Relaxed structures: Fm-3m LaS(100) on P4/mmm MnIr(110)

4 cells of LaS(100) on 5 of MnIr(110), with [01-1] along [1-1-2]; the film is strained by +4.0% and −3.0% in the plane and +0.0% along its normal. The learned potential PET-MAD placed the film on the substrate, for up to three pairs of terminations. DFT then relaxed up to 6 Å on each side of the interface, with the rest of the substrate held and the rest of the film rigid, and the same atoms of each slab alone.

The interface (30 Ir, 16 La, 30 Mn and 16 S atoms), relaxed in r2SCAN+rVV10:
92
Lattice="-7.1964 3.8584 0 -3.5982 -7.7169 0 0 0 34.56" pbc="T T F"
Mn -3.598 -5.788 6.657
Ir -8.995 -3.858 6.657
Ir -5.397 -3.858 6.657
Ir -1.799 -3.858 6.657
Mn -7.196 -1.929 6.657
Mn -3.598 -1.929 6.657
Ir -5.397 0 6.657
Ir -1.799 0 6.657
Mn -7.196 1.929 6.657
Mn -3.598 1.929 6.657
Ir -5.397 -5.788 8.586
Mn -7.196 -3.858 8.586
Mn -3.598 -3.858 8.586
Ir -8.995 -1.929 8.586
Ir -5.397 -1.929 8.586
Ir -1.799 -1.929 8.586
Mn -7.196 0 8.586
Mn -3.598 0 8.586
Mn 0 0 8.586
Ir -5.397 1.929 8.586
Mn -3.598 -5.788 10.516
Ir -8.995 -3.858 10.516
Ir -5.397 -3.858 10.516
Ir -1.799 -3.858 10.516
Mn -7.196 -1.929 10.516
Mn -3.598 -1.929 10.516
Ir -5.397 0 10.516
Ir -1.799 0 10.516
Mn -7.196 1.929 10.516
Mn -3.598 1.929 10.516
Ir -5.401 -5.79 12.437
Mn -7.186 -3.863 12.43
Ir -8.994 -1.933 12.434
Ir -1.801 -1.925 12.433
Mn -3.61 0.005 12.432
Ir -5.396 1.932 12.438
Mn -3.592 -3.863 12.453
Ir -5.397 -1.929 12.453
Mn -7.201 0.005 12.455
Mn -0.001 0.001 12.453
Mn -3.546 -1.926 14.35
Mn -3.55 -5.777 14.379
Ir -8.961 -3.899 14.387
Ir -5.4 -3.911 14.387
Ir -1.799 -3.861 14.444
Mn -7.248 -1.93 14.351
Ir -1.835 0.048 14.393
Ir -5.393 0.052 14.391
Mn -7.247 1.919 14.375
Mn -3.599 1.929 14.454
Mn -7.195 3.857 16.043
Ir -5.397 -1.929 16.098
Mn -7.212 -3.861 16.302
Mn -3.607 -3.884 16.305
Mn -7.192 0.029 16.317
Mn -3.579 0.002 16.325
Ir -5.328 -5.821 16.423
Ir -8.96 -1.926 16.424
Ir -1.83 -1.936 16.402
Ir -5.463 1.966 16.408
S -4.541 -4.831 18.692
S -8.168 -2.832 18.711
La -5.439 -1.92 18.659
S -2.713 -0.99 18.709
La -0.04 0.008 18.74
S -6.318 0.978 18.703
La -1.832 -3.836 18.85
La -3.635 1.944 18.777
La -4.544 -4.812 21.72
S -1.842 -3.844 21.746
La -8.143 -2.868 21.736
S -5.439 -1.918 21.679
La -2.738 -0.961 21.736
S -0.042 0.013 21.666
La -6.334 0.977 21.721
S -3.641 1.946 21.711
S -4.542 -4.81 24.615
La -1.843 -3.844 24.623
S -8.14 -2.881 24.615
La -5.441 -1.914 24.623
S -2.743 -0.952 24.615
La -0.044 0.015 24.623
S -6.341 0.977 24.615
La -3.642 1.944 24.623
La -4.541 -4.811 27.416
La -8.14 -2.881 27.416
La -2.742 -0.952 27.416
La -6.34 0.977 27.416
S -1.841 -3.849 27.669
S -5.439 -1.92 27.669
S -0.041 0.01 27.669
S -3.64 1.939 27.669

The strained slab of Fm-3m LaS(100) alone (16 La and 16 S atoms), relaxed in r2SCAN+rVV10:
32
Lattice="-7.1964 3.8584 0 -3.5982 -7.7169 0 0 0 22.4" pbc="T T F"
S -4.535 -4.815 6.71
S -8.134 -2.886 6.709
S -2.736 -0.957 6.71
S -6.334 0.973 6.709
La -1.837 -3.85 6.972
La -5.435 -1.921 6.972
La -0.038 0.008 6.972
La -3.636 1.938 6.972
La -4.537 -4.816 9.749
La -8.134 -2.887 9.748
La -2.737 -0.959 9.748
La -6.335 0.971 9.749
S -1.838 -3.852 9.761
S -5.436 -1.922 9.761
S -0.038 0.007 9.76
S -3.637 1.936 9.76
S -4.537 -4.821 12.652
La -1.838 -3.854 12.66
S -8.135 -2.892 12.652
La -5.436 -1.925 12.66
S -2.737 -0.963 12.652
La -0.039 0.004 12.66
S -6.336 0.967 12.652
La -3.637 1.933 12.66
La -4.536 -4.821 15.452
La -8.134 -2.892 15.452
La -2.737 -0.963 15.452
La -6.335 0.966 15.452
S -1.835 -3.859 15.705
S -5.434 -1.93 15.705
S -0.036 -0.001 15.705
S -3.635 1.928 15.705
